Relaxed structures from a DFT study of an adlayer of NH on Si-terminated NbSi2(10-12)

They can include metastable forms and reference structures, such as a clean host or a free molecule. Learned potentials proposed many of the starting structures, and made any amorphous part.

A slab (H21N21Nb27Si60), relaxed in rev-vdW-DF2 with the first 45 atoms held:
129
Lattice="14.3393 0 0 -4.658 10.7008 0 0 0 25" pbc="T T F"
Si 10.837 1.617 6
Si 6.56 2.243 6.037
Si -0.275 5.184 6
Si 9.787 5.81 6.037
Si 2.952 8.751 6
Si -1.325 9.377 6.037
Si 13.782 0.504 6.487
Si 2.67 4.071 6.487
Si 5.897 7.638 6.487
Nb 8.364 0.541 6.881
Si 4.105 1.081 6.863
Nb 11.592 4.108 6.881
Si 7.332 4.648 6.863
Nb 0.479 7.674 6.881
Si 10.559 8.215 6.863
Nb 0.284 2.986 7.313
Nb 3.511 6.553 7.313
Nb 6.738 10.12 7.313
Nb 1.702 0.082 7.744
Nb 4.929 3.648 7.744
Nb 8.156 7.215 7.744
Si 9.119 3.031 7.763
Si -1.993 6.598 7.763
Si 1.234 10.165 7.763
Si 12.238 1.901 8.138
Si 1.126 5.468 8.138
Si 4.353 9.035 8.138
Si 6.803 2.023 8.588
Si 2.526 2.649 8.626
Si 10.03 5.59 8.588
Si 5.753 6.216 8.626
Si -1.082 9.157 8.588
Si 8.981 9.783 8.626
Si 9.748 0.911 9.076
Si -1.364 4.478 9.076
Si 1.863 8.045 9.076
Nb 4.331 0.947 9.47
Si 0.071 1.487 9.451
Nb 7.558 4.514 9.47
Si 3.298 5.054 9.451
Nb 10.785 8.081 9.47
Si 6.525 8.621 9.451
Nb 10.589 3.393 9.901
Nb -0.523 6.96 9.901
Nb 2.704 10.526 9.901
Nb 11.966 0.473 10.294
Si 5.118 3.408 10.346
Si 8.328 7.012 10.299
Si -2.828 10.545 10.321
Nb 0.863 4.092 10.447
Nb 4.113 7.638 10.414
Si 8.191 2.304 10.72
Si 11.422 5.862 10.682
Si 0.342 9.447 10.651
Si 2.772 2.441 11.121
Si 12.821 2.874 11.209
Si 6.035 5.996 11.153
Si 9.216 9.64 11.244
Si 1.75 6.588 11.322
Si 4.982 10.198 11.326
Si 5.683 1.327 11.633
Si 8.939 4.893 11.584
Si -2.182 8.441 11.562
Si 10.278 1.933 11.984
Nb 3.642 4.851 12.027
Si -0.946 5.389 12.034
Nb 6.871 8.466 12.011
Si 2.418 9.094 12.038
Nb 0.353 1.264 12.106
Nb 3.384 0.2 12.368
Nb 9.901 7.319 12.361
Nb 6.633 3.77 12.561
Nb -0.015 8.117 12.812
Nb 7.819 0.901 12.938
Nb 11.052 4.418 12.938
Si 1.428 4.014 13.241
Si 4.654 7.74 13.163
Si 6.955 6.296 13.395
Si 3.463 2.542 13.467
N 1.643 0.082 13.581
N 4.798 3.628 13.561
N -0.88 6.353 13.602
N 8.216 7.428 13.608
Si 12.911 2.765 13.735
N 3.771 6.335 13.8
N 6.99 9.89 13.806
Si 5.287 10.246 13.847
N 0.37 2.755 13.855
Si 2.039 6.607 13.889
N -0.194 9.935 13.943
Si 13.121 0.181 14.044
N 7.796 2.78 14.04
N 10.806 6.258 14.038
Si -3.621 9.179 14.07
Si 9.532 2.585 14.214
H -0.201 5.824 14.176
Si 1.52 9.718 14.194
H 1.743 0.645 14.436
H 4.966 4.162 14.432
H 8.331 7.951 14.493
N 1.434 5.165 14.606
N 6.547 5.165 14.552
N 4.666 8.804 14.581
H 7.05 9.236 14.603
H 4.19 5.947 14.659
H 10.054 6.074 14.717
H -0.822 9.598 14.7
N 9.587 0.938 14.84
H 0.614 2.413 14.795
N 1.506 8.029 14.808
N 6.933 0.308 14.938
H 7.289 2.726 14.933
N 10.397 3.814 14.896
Si -2.082 6.708 14.931
N 12.637 1.575 14.978
N -2.406 8.428 15.131
N 9.341 9.712 15.053
H 7.322 4.966 15.196
H 3.856 8.864 15.203
H 6.282 0.97 15.378
H 0.753 5.146 15.389
H 8.822 0.715 15.505
H 11.807 1.609 15.572
H 0.974 7.806 15.664
H 10.841 4.107 15.767
H 9.491 9.964 16.033
N -1.359 5.841 16.135
H -2.243 8.793 16.072
H -1.633 5.937 17.113

A slab (H21N21Nb27Si60), relaxed in rev-vdW-DF2 with the first 45 atoms held:
129
Lattice="14.3393 0 0 -4.658 10.7008 0 0 0 25" pbc="T T F"
Si 10.837 1.617 6
Si 6.56 2.243 6.037
Si -0.275 5.184 6
Si 9.787 5.81 6.037
Si 2.952 8.751 6
Si -1.325 9.377 6.037
Si 13.782 0.504 6.487
Si 2.67 4.071 6.487
Si 5.897 7.638 6.487
Nb 8.364 0.541 6.881
Si 4.105 1.081 6.863
Nb 11.592 4.108 6.881
Si 7.332 4.648 6.863
Nb 0.479 7.674 6.881
Si 10.559 8.215 6.863
Nb 0.284 2.986 7.313
Nb 3.511 6.553 7.313
Nb 6.738 10.12 7.313
Nb 1.702 0.082 7.744
Nb 4.929 3.648 7.744
Nb 8.156 7.215 7.744
Si 9.119 3.031 7.763
Si -1.993 6.598 7.763
Si 1.234 10.165 7.763
Si 12.238 1.901 8.138
Si 1.126 5.468 8.138
Si 4.353 9.035 8.138
Si 6.803 2.023 8.588
Si 2.526 2.649 8.626
Si 10.03 5.59 8.588
Si 5.753 6.216 8.626
Si -1.082 9.157 8.588
Si 8.981 9.783 8.626
Si 9.748 0.911 9.076
Si -1.364 4.478 9.076
Si 1.863 8.045 9.076
Nb 4.331 0.947 9.47
Si 0.071 1.487 9.451
Nb 7.558 4.514 9.47
Si 3.298 5.054 9.451
Nb 10.785 8.081 9.47
Si 6.525 8.621 9.451
Nb 10.589 3.393 9.901
Nb -0.523 6.96 9.901
Nb 2.704 10.526 9.901
Nb 11.958 0.479 10.315
Si 5.078 3.436 10.309
Si 8.306 6.995 10.31
Nb 4.09 7.628 10.325
Nb 0.882 4.062 10.356
Si -2.802 10.551 10.361
Si 8.219 2.28 10.689
Si 11.498 5.846 10.676
Si 0.334 9.452 10.697
Si 2.777 2.441 11.168
Si 12.832 2.944 11.168
Si 5.993 6.068 11.198
Si 9.181 9.626 11.236
Si 1.742 6.616 11.279
Si 4.915 10.094 11.352
Si 5.682 1.342 11.577
Si 8.976 4.857 11.574
Si -2.167 8.436 11.626
Si 10.286 1.933 11.985
Nb 3.626 4.925 12.033
Nb 0.337 1.327 12.054
Si -0.764 5.481 12.118
Nb 6.825 8.4 12.082
Si 2.379 9.057 12.063
Nb 9.879 7.321 12.338
Nb 6.671 3.76 12.368
Nb 3.434 0.165 12.572
Nb 0.004 7.948 12.808
Nb 7.795 0.929 12.95
Nb 11.122 4.479 12.923
Si 1.388 4.331 13.246
Si 3.715 2.733 13.384
N 1.511 0.071 13.454
Si 13.044 2.884 13.641
Si 7.067 6.016 13.576
N 8.214 7.32 13.605
N 4.987 3.87 13.651
N 0.503 2.871 13.751
N 3.587 6.464 13.84
N 6.911 9.954 13.771
Si 5.191 10.241 13.89
Si 12.956 0.36 13.986
N 7.769 2.895 13.992
N 10.973 6.3 13.994
Si 5.048 7.49 14.02
Si -3.918 9.299 14.05
Si 9.504 2.667 14.142
N -0.137 9.76 14.053
H 1.73 0.665 14.281
Si 1.861 6.874 14.257
Si -2.063 7.363 14.324
Si 1.58 9.625 14.371
N 3.341 1.547 14.5
H 8.218 7.818 14.506
H 5.016 4.338 14.564
H 3.729 5.743 14.566
H 7.065 9.383 14.621
H 0.799 2.51 14.669
N 9.526 1.027 14.783
N 10.424 3.867 14.849
N 1.496 5.227 14.776
H 10.36 6.236 14.817
N 6.873 0.408 14.876
N 12.607 1.779 14.911
H 7.265 2.826 14.888
N -0.523 6.999 14.876
N 4.733 8.941 14.921
H -0.706 9.675 14.906
N 6.076 6.413 14.959
N 9.133 9.93 15.034
H 6.179 1.091 15.199
H 4.052 1.344 15.209
N -2.836 8.59 15.232
H 0.585 5.247 15.254
N 1.932 8.25 15.388
H 8.838 0.847 15.534
H 11.797 1.978 15.499
H 3.898 9.015 15.498
H -0.207 7.608 15.641
H 10.304 4.416 15.7
H 5.847 5.835 15.768
H -2.379 9.139 15.96
H 9.422 10.277 15.951
H 2.254 8.285 16.358

A slab (H25N25Nb27Si60), relaxed in rev-vdW-DF2 with the first 45 atoms held:
137
Lattice="14.3393 0 0 -4.658 10.7008 0 0 0 25" pbc="T T F"
Si 10.837 1.617 6
Si 6.56 2.243 6.037
Si -0.275 5.184 6
Si 9.787 5.81 6.037
Si 2.952 8.751 6
Si -1.325 9.377 6.037
Si 13.782 0.504 6.487
Si 2.67 4.071 6.487
Si 5.897 7.638 6.487
Nb 8.364 0.541 6.881
Si 4.105 1.081 6.863
Nb 11.592 4.108 6.881
Si 7.332 4.648 6.863
Nb 0.479 7.674 6.881
Si 10.559 8.215 6.863
Nb 0.284 2.986 7.313
Nb 3.511 6.553 7.313
Nb 6.738 10.12 7.313
Nb 1.702 0.082 7.744
Nb 4.929 3.648 7.744
Nb 8.156 7.215 7.744
Si 9.119 3.031 7.763
Si -1.993 6.598 7.763
Si 1.234 10.165 7.763
Si 12.238 1.901 8.138
Si 1.126 5.468 8.138
Si 4.353 9.035 8.138
Si 6.803 2.023 8.588
Si 2.526 2.649 8.626
Si 10.03 5.59 8.588
Si 5.753 6.216 8.626
Si -1.082 9.157 8.588
Si 8.981 9.783 8.626
Si 9.748 0.911 9.076
Si -1.364 4.478 9.076
Si 1.863 8.045 9.076
Nb 4.331 0.947 9.47
Si 0.071 1.487 9.451
Nb 7.558 4.514 9.47
Si 3.298 5.054 9.451
Nb 10.785 8.081 9.47
Si 6.525 8.621 9.451
Nb 10.589 3.393 9.901
Nb -0.523 6.96 9.901
Nb 2.704 10.526 9.901
Nb 11.964 0.46 10.313
Nb 0.872 4.055 10.322
Si 8.333 7.002 10.296
Si -2.818 10.583 10.293
Si 5.075 3.453 10.365
Si 8.252 2.312 10.639
Si 11.456 5.851 10.641
Nb 4.058 7.644 10.57
Si 0.261 9.41 10.701
Si 12.902 2.911 11.173
Si 6.069 6.013 11.171
Si 9.222 9.63 11.225
Si 2.722 2.501 11.268
Si 5.001 10.143 11.367
Si 1.552 6.497 11.535
Si -2.147 8.493 11.5
Si 5.732 1.387 11.55
Si 9.009 4.871 11.555
Si -0.883 5.341 11.876
Si 10.37 1.921 11.981
Si 2.187 9.026 12.025
Nb 0.382 1.237 12.078
Nb 3.525 4.865 12.123
Nb 6.948 8.449 12.061
Nb 3.461 0.225 12.303
Nb 9.985 7.297 12.29
Nb 6.715 3.773 12.516
Nb 7.923 1.039 12.795
Nb 11.193 4.451 12.913
Nb -0.26 8.07 13.145
Si 4.286 7.62 13.279
N 1.74 0.112 13.536
N 4.819 3.752 13.485
Si 7.163 6.109 13.478
N 8.331 7.382 13.495
N 2.303 10.033 13.521
N -1.105 5.907 13.609
Si 12.994 2.644 13.651
N 5.9 7.243 13.733
N 0.433 2.679 13.833
N 7.992 2.793 13.887
Si -3.491 9.187 13.932
N 7.016 9.825 13.915
Si 5.301 10.193 13.854
Si 4.269 2.135 13.954
Si 1.912 3.652 13.973
N 10.637 6.212 14.023
N 3.405 6.305 14.03
Si 13.179 0.1 14.053
H 3.076 9.554 14.053
N -0.235 10.023 14.059
Si 9.7 2.541 14.203
H -0.444 5.345 14.178
Si 1.676 6.357 14.193
H 5.06 4.282 14.346
H 1.863 0.706 14.377
H 8.487 7.889 14.386
N 6.922 4.939 14.646
N 4.392 8.91 14.565
H 0.504 2.151 14.718
H 7.374 2.578 14.689
H 9.858 6.006 14.658
H 6.005 7.616 14.684
H 7.125 9.185 14.715
H -0.996 10.088 14.739
N 9.474 0.887 14.788
N -2.149 8.289 14.797
N 10.631 3.697 14.898
H 3.872 5.957 14.879
Si -2.246 6.526 14.933
N 0.838 7.644 14.851
Si 1.234 10.525 14.876
N 5.564 1.521 14.994
N 12.706 1.51 14.955
N 2.871 2.522 14.959
N 1.352 4.919 15.04
N 9.482 9.618 14.995
H 7.757 4.547 15.085
H 3.775 9.023 15.4
H 8.894 0.675 15.617
H 11.965 1.63 15.644
H 1.226 8.307 15.577
H 10.979 4.178 15.747
H -1.741 8.689 15.65
H 0.619 4.857 15.755
H 5.792 1.993 15.872
H 3.037 2.825 15.924
H 9.66 9.846 15.978
N 2.018 9.822 16.166
N -2.02 5.641 16.285
H 1.751 10.07 17.12
H -1.704 6.033 17.169

A slab (H25N25Nb27Si60), relaxed in rev-vdW-DF2 with the first 45 atoms held:
137
Lattice="14.3393 0 0 -4.658 10.7008 0 0 0 25" pbc="T T F"
Si 10.837 1.617 6
Si 6.56 2.243 6.037
Si -0.275 5.184 6
Si 9.787 5.81 6.037
Si 2.952 8.751 6
Si -1.325 9.377 6.037
Si 13.782 0.504 6.487
Si 2.67 4.071 6.487
Si 5.897 7.638 6.487
Nb 8.364 0.541 6.881
Si 4.105 1.081 6.863
Nb 11.592 4.108 6.881
Si 7.332 4.648 6.863
Nb 0.479 7.674 6.881
Si 10.559 8.215 6.863
Nb 0.284 2.986 7.313
Nb 3.511 6.553 7.313
Nb 6.738 10.12 7.313
Nb 1.702 0.082 7.744
Nb 4.929 3.648 7.744
Nb 8.156 7.215 7.744
Si 9.119 3.031 7.763
Si -1.993 6.598 7.763
Si 1.234 10.165 7.763
Si 12.238 1.901 8.138
Si 1.126 5.468 8.138
Si 4.353 9.035 8.138
Si 6.803 2.023 8.588
Si 2.526 2.649 8.626
Si 10.03 5.59 8.588
Si 5.753 6.216 8.626
Si -1.082 9.157 8.588
Si 8.981 9.783 8.626
Si 9.748 0.911 9.076
Si -1.364 4.478 9.076
Si 1.863 8.045 9.076
Nb 4.331 0.947 9.47
Si 0.071 1.487 9.451
Nb 7.558 4.514 9.47
Si 3.298 5.054 9.451
Nb 10.785 8.081 9.47
Si 6.525 8.621 9.451
Nb 10.589 3.393 9.901
Nb -0.523 6.96 9.901
Nb 2.704 10.526 9.901
Nb 11.964 0.46 10.313
Nb 0.872 4.055 10.322
Si 8.333 7.002 10.296
Si -2.818 10.583 10.293
Si 5.075 3.453 10.365
Si 8.252 2.312 10.639
Si 11.456 5.851 10.641
Nb 4.058 7.644 10.57
Si 0.26 9.41 10.702
Si 12.902 2.911 11.173
Si 6.069 6.013 11.171
Si 9.222 9.629 11.225
Si 2.723 2.501 11.268
Si 5.001 10.144 11.369
Si 1.553 6.497 11.534
Si -2.148 8.493 11.5
Si 5.731 1.388 11.551
Si 9.009 4.871 11.555
Si -0.884 5.342 11.876
Si 10.37 1.921 11.981
Si 2.187 9.027 12.026
Nb 0.382 1.237 12.077
Nb 3.525 4.865 12.123
Nb 6.948 8.449 12.061
Nb 3.461 0.225 12.304
Nb 9.985 7.297 12.29
Nb 6.715 3.774 12.515
Nb 7.922 1.039 12.797
Nb 11.193 4.451 12.912
Nb -0.26 8.07 13.144
Si 4.287 7.62 13.279
N 1.739 0.112 13.537
N 4.82 3.752 13.487
Si 7.163 6.109 13.479
N 8.331 7.382 13.495
N 2.302 10.034 13.521
N -1.106 5.908 13.61
Si 12.995 2.644 13.65
N 5.9 7.242 13.734
N 0.433 2.678 13.832
N 7.993 2.795 13.886
Si -3.492 9.186 13.933
N 7.016 9.826 13.914
Si 5.301 10.193 13.854
Si 4.269 2.135 13.954
Si 1.912 3.652 13.972
N 10.636 6.211 14.023
N 3.406 6.306 14.031
Si 13.179 0.101 14.053
H 3.075 9.553 14.054
N -0.235 10.023 14.061
Si 9.7 2.541 14.203
H -0.446 5.346 14.178
Si 1.677 6.355 14.191
H 5.061 4.282 14.348
H 1.863 0.706 14.377
H 8.486 7.889 14.386
N 6.924 4.94 14.648
N 4.392 8.91 14.566
H 0.504 2.149 14.717
H 7.375 2.581 14.69
H 9.857 6.007 14.659
H 6.004 7.616 14.684
H 7.126 9.186 14.714
H -0.998 10.086 14.739
N 9.473 0.887 14.789
N 0.839 7.644 14.848
N -2.151 8.289 14.799
N 10.635 3.696 14.896
H 3.872 5.957 14.88
Si -2.248 6.526 14.934
Si 1.234 10.524 14.877
N 5.565 1.52 14.995
N 12.705 1.51 14.953
N 2.872 2.523 14.959
N 1.352 4.919 15.04
N 9.481 9.618 14.996
H 7.76 4.548 15.087
H 3.774 9.024 15.4
H 8.894 0.675 15.618
H 11.968 1.632 15.646
H 1.227 8.304 15.576
H 10.98 4.178 15.745
H 0.613 4.857 15.749
H -1.744 8.688 15.652
H 5.795 1.994 15.871
H 3.038 2.825 15.924
H 9.664 9.856 15.976
N 2.021 9.821 16.165
N -2.019 5.641 16.286
H 1.752 10.068 17.119
H -1.712 6.038 17.171

A slab (H27N27Nb27Si60), relaxed in rev-vdW-DF2 with the first 45 atoms held:
141
Lattice="14.3393 0 0 -4.658 10.7008 0 0 0 25" pbc="T T F"
Si 10.837 1.617 6
Si 6.56 2.243 6.037
Si -0.275 5.184 6
Si 9.787 5.81 6.037
Si 2.952 8.751 6
Si -1.325 9.377 6.037
Si 13.782 0.504 6.487
Si 2.67 4.071 6.487
Si 5.897 7.638 6.487
Nb 8.364 0.541 6.881
Si 4.105 1.081 6.863
Nb 11.592 4.108 6.881
Si 7.332 4.648 6.863
Nb 0.479 7.674 6.881
Si 10.559 8.215 6.863
Nb 0.284 2.986 7.313
Nb 3.511 6.553 7.313
Nb 6.738 10.12 7.313
Nb 1.702 0.082 7.744
Nb 4.929 3.648 7.744
Nb 8.156 7.215 7.744
Si 9.119 3.031 7.763
Si -1.993 6.598 7.763
Si 1.234 10.165 7.763
Si 12.238 1.901 8.138
Si 1.126 5.468 8.138
Si 4.353 9.035 8.138
Si 6.803 2.023 8.588
Si 2.526 2.649 8.626
Si 10.03 5.59 8.588
Si 5.753 6.216 8.626
Si -1.082 9.157 8.588
Si 8.981 9.783 8.626
Si 9.748 0.911 9.076
Si -1.364 4.478 9.076
Si 1.863 8.045 9.076
Nb 4.331 0.947 9.47
Si 0.071 1.487 9.451
Nb 7.558 4.514 9.47
Si 3.298 5.054 9.451
Nb 10.785 8.081 9.47
Si 6.525 8.621 9.451
Nb 10.589 3.393 9.901
Nb -0.523 6.96 9.901
Nb 2.704 10.526 9.901
Si 5.122 3.427 10.333
Si 8.349 6.994 10.333
Si -2.763 10.561 10.333
Nb 11.996 0.476 10.493
Nb 0.884 4.043 10.493
Nb 4.111 7.61 10.494
Si 8.222 2.296 10.663
Si 11.45 5.863 10.664
Si 0.337 9.43 10.664
Si 2.833 2.403 11.11
Si 6.06 5.97 11.11
Si 9.287 9.537 11.11
Si 12.774 2.992 11.359
Si 1.662 6.559 11.359
Si 4.889 10.126 11.359
Si 5.723 1.342 11.534
Si 8.95 4.91 11.534
Si -2.162 8.477 11.533
Nb 6.787 8.43 12.05
Nb 0.332 1.296 12.05
Si 10.227 2.082 12.057
Nb 3.56 4.863 12.05
Si -0.885 5.649 12.058
Si 2.342 9.216 12.058
Nb 3.461 0.107 12.5
Nb 6.689 3.674 12.5
Nb 9.916 7.241 12.5
Nb 7.984 1.095 12.934
Nb 11.211 4.662 12.934
Nb 0.099 8.229 12.934
Si 12.048 0.287 13.202
Si 0.935 3.854 13.202
Si 4.163 7.421 13.203
Si 3.907 2.547 13.297
Si 7.135 6.115 13.297
Si -3.977 9.681 13.297
N 1.676 0.383 13.518
N 4.903 3.949 13.517
N 8.13 7.517 13.518
N 9.623 3.026 13.621
N -1.49 6.593 13.622
N 1.739 10.16 13.621
N 2.495 3.379 13.825
N 5.723 6.946 13.825
N 8.95 10.513 13.826
N -0.044 2.539 13.88
N 3.183 6.105 13.88
N 6.41 9.672 13.88
Si 12.609 2.869 14.101
Si 1.497 6.436 14.102
Si 4.724 10.003 14.101
N 6.781 2.172 14.272
N 10.008 5.739 14.272
N -1.104 9.306 14.272
N 4.186 1.217 14.378
H 9.85 2.338 14.373
N 7.412 4.784 14.378
H -1.26 5.907 14.374
N 10.64 8.35 14.378
H 1.969 9.475 14.373
H 1.678 0.771 14.471
N 11.863 1.424 14.544
H 4.906 4.337 14.471
N 0.751 4.991 14.544
H 8.132 7.906 14.471
N 3.979 8.558 14.545
H 13.709 0.28 14.733
H 0.435 2.232 14.738
H 2.597 3.846 14.732
H 3.662 5.799 14.738
H 5.824 7.413 14.733
H 6.889 9.366 14.738
Si 5.849 0.775 14.817
Si 9.075 4.34 14.817
Si -2.037 7.909 14.818
N 8.985 0.708 14.88
N 12.211 4.274 14.881
N 1.099 7.842 14.88
H 11.004 1.395 15.106
H 7.354 2.51 15.066
H -0.108 4.961 15.107
H 10.579 6.076 15.068
H 3.12 8.529 15.108
H -0.532 9.644 15.066
H 3.545 1.069 15.165
H 6.771 4.635 15.165
H 9.998 8.201 15.164
H 8.377 0.728 15.709
H 11.603 4.294 15.71
H 0.492 7.861 15.71
N 6.031 0.041 16.255
N 9.254 3.605 16.254
N -1.854 7.177 16.257
H 5.894 0.478 17.164
H 9.113 4.038 17.164
H -1.993 7.615 17.164

A slab (H27N27Nb27Si60), relaxed in rev-vdW-DF2 with the first 45 atoms held:
141
Lattice="14.3393 0 0 -4.658 10.7008 0 0 0 25" pbc="T T F"
Si 10.837 1.617 6
Si 6.56 2.243 6.037
Si -0.275 5.184 6
Si 9.787 5.81 6.037
Si 2.952 8.751 6
Si -1.325 9.377 6.037
Si 13.782 0.504 6.487
Si 2.67 4.071 6.487
Si 5.897 7.638 6.487
Nb 8.364 0.541 6.881
Si 4.105 1.081 6.863
Nb 11.592 4.108 6.881
Si 7.332 4.648 6.863
Nb 0.479 7.674 6.881
Si 10.559 8.215 6.863
Nb 0.284 2.986 7.313
Nb 3.511 6.553 7.313
Nb 6.738 10.12 7.313
Nb 1.702 0.082 7.744
Nb 4.929 3.648 7.744
Nb 8.156 7.215 7.744
Si 9.119 3.031 7.763
Si -1.993 6.598 7.763
Si 1.234 10.165 7.763
Si 12.238 1.901 8.138
Si 1.126 5.468 8.138
Si 4.353 9.035 8.138
Si 6.803 2.023 8.588
Si 2.526 2.649 8.626
Si 10.03 5.59 8.588
Si 5.753 6.216 8.626
Si -1.082 9.157 8.588
Si 8.981 9.783 8.626
Si 9.748 0.911 9.076
Si -1.364 4.478 9.076
Si 1.863 8.045 9.076
Nb 4.331 0.947 9.47
Si 0.071 1.487 9.451
Nb 7.558 4.514 9.47
Si 3.298 5.054 9.451
Nb 10.785 8.081 9.47
Si 6.525 8.621 9.451
Nb 10.589 3.393 9.901
Nb -0.523 6.96 9.901
Nb 2.704 10.526 9.901
Si 5.12 3.424 10.339
Si 8.348 6.994 10.332
Si -2.769 10.562 10.328
Nb 11.996 0.48 10.492
Nb 0.886 4.046 10.498
Nb 4.11 7.611 10.51
Si 8.224 2.294 10.661
Si 11.454 5.862 10.666
Si 0.325 9.431 10.664
Si 2.836 2.404 11.113
Si 6.061 5.963 11.116
Si 9.288 9.537 11.111
Si 12.775 3.005 11.361
Si 1.662 6.562 11.375
Si 4.891 10.127 11.362
Si 5.719 1.33 11.541
Si 8.952 4.91 11.535
Si -2.17 8.476 11.53
Si 2.33 9.182 12.013
Nb 0.332 1.305 12.05
Si 10.225 2.095 12.06
Nb 3.561 4.86 12.063
Si -0.873 5.642 12.052
Nb 6.791 8.426 12.05
Nb 3.448 0.098 12.49
Nb 6.692 3.662 12.508
Nb 9.91 7.238 12.497
Nb 7.989 1.097 12.934
Nb 11.219 4.681 12.945
Nb 0.097 8.218 12.955
Si 12.059 0.3 13.189
Si 0.955 3.861 13.211
Si 4.162 7.407 13.223
Si 3.921 2.531 13.306
Si 7.133 6.107 13.303
Si -3.973 9.696 13.289
N 1.676 0.401 13.519
N 4.909 3.939 13.528
N 8.127 7.508 13.519
N 9.625 3.038 13.622
N -1.501 6.589 13.614
N 1.799 10.122 13.584
N 2.508 3.362 13.838
N 5.722 6.934 13.844
N 8.958 10.532 13.814
N -0.04 2.551 13.879
N 3.176 6.105 13.916
N 6.439 9.674 13.874
Si 12.615 2.884 14.103
Si 4.758 10.011 14.082
Si 1.492 6.453 14.158
N 6.776 2.121 14.315
N 10.01 5.744 14.285
N 10.619 8.359 14.347
N -1.125 9.302 14.267
H 2.221 9.509 14.297
N 4.205 1.191 14.381
H 9.854 2.348 14.372
N 7.412 4.769 14.379
H -1.254 5.911 14.364
H 1.677 0.78 14.476
N 11.865 1.437 14.529
H 4.916 4.324 14.483
H 8.146 7.895 14.472
N 3.992 8.578 14.539
N 0.768 4.985 14.565
H 13.716 0.292 14.725
H 0.435 2.237 14.736
H 2.609 3.83 14.745
H 5.837 7.409 14.745
H 6.919 9.374 14.733
Si 5.855 0.691 14.798
Si 9.08 4.345 14.822
H 3.665 5.773 14.759
Si -2.075 7.919 14.832
N 9.012 0.709 14.868
N 12.229 4.283 14.908
N 0.957 7.803 14.896
H 11.009 1.4 15.095
H 7.353 2.465 15.103
H -0.114 4.936 15.09
H 10.563 6.11 15.088
H -0.581 9.656 15.074
H 3.55 1.028 15.154
H 6.775 4.62 15.169
H 10.017 8.238 15.171
H 3.259 8.536 15.249
H 1.024 8.528 15.631
H 8.444 0.753 15.72
H 11.583 4.275 15.71
N 1.346 10.513 16.175
N 9.242 3.592 16.255
N -2.309 7.335 16.331
H -1.559 7.035 16.952
H 5.809 0.179 17.106
H 9.163 4.049 17.162
